Relaxed structures from a DFT study of the aqueous cleavage of the B-O bond of [B(OH)3-OH]⁻ by H2O2 (keeping its O-O bond); 3 further explicit waters

They can include metastable forms and fragments. Learned potentials proposed many of the starting structures.

The reactants' complex (1 B, 12 H and 9 O atoms, charge -1, singlet), relaxed in B3LYP-D4 in a continuum of water:
22
pbc="F F F"
O -0.973 0.565 -1.529
B 0.378 1.029 -1.156
O 0.798 2.224 -1.894
O 0.429 1.395 0.292
O 1.243 -0.144 -1.433
O 0.568 -2.634 -0.896
O 0.176 -2.619 0.494
O -1.551 0.875 2.095
O 1.667 -0.601 1.814
O -2.039 -1.179 0.257
H -1.587 1.312 -1.532
H 0.863 2.031 -2.839
H 0.864 2.249 0.416
H 2.143 0.018 -1.119
H 0.835 -1.677 -1.072
H -0.711 -2.143 0.464
H -1.09 0.581 2.895
H -0.826 1.111 1.46
H 1.224 -1.376 1.408
H 1.288 0.152 1.305
H -1.689 -0.589 -0.464
H -2.009 -0.581 1.038

The products' complex (1 B, 12 H and 9 O atoms, charge -1, singlet), relaxed in B3LYP-D4 in a continuum of water:
22
pbc="F F F"
O 0.635 1.22 -2.805
B 0.385 0.996 -1.389
O 1.468 0.255 -0.719
O 0.176 2.273 -0.704
O -0.107 2.231 1.993
O -0.901 0.225 -1.16
O -0.92 -1.008 -1.925
O -0.32 -2.366 2.203
O -1.58 -0.085 1.478
O 0.845 -2.356 -0.333
H 0.641 0.378 -3.281
H 2.33 0.51 -1.073
H -0.489 2.814 -1.154
H 0.771 2.065 2.368
H 0.038 2.281 1.011
H -0.379 -1.623 -1.362
H -0.995 -3.053 2.31
H -0.826 -1.534 2
H -1.379 -0.042 0.51
H -1.089 0.693 1.83
H 0.465 -2.429 0.574
H 1.229 -1.445 -0.375

An intermediate (1 B, 12 H and 9 O atoms, charge -1, singlet), relaxed in B3LYP-D4 in a continuum of water:
22
pbc="F F F"
O 0.339 1.165 -0.066
B 0.805 2.102 -0.942
O 0.859 1.962 -2.302
O 1.267 3.313 -0.453
O 0.196 -1.826 2.331
O -0.458 -1.115 -0.804
O 0.665 -1.974 -0.428
O 0.924 0.856 2.568
O -2.285 -1.566 1.041
O 0.034 -0.432 -3.261
H 0.009 0.244 -0.423
H 0.536 1.093 -2.658
H 1.213 3.363 0.512
H 0.447 -0.888 2.504
H -0.207 -0.784 -2.342
H 0.613 -1.967 0.56
H 0.705 1.058 1.624
H -0.753 -1.782 2.08
H -2.744 -2.396 0.845
H -1.653 -1.421 0.27
H 0.292 1.373 3.089
H -0.803 -0.378 -3.745
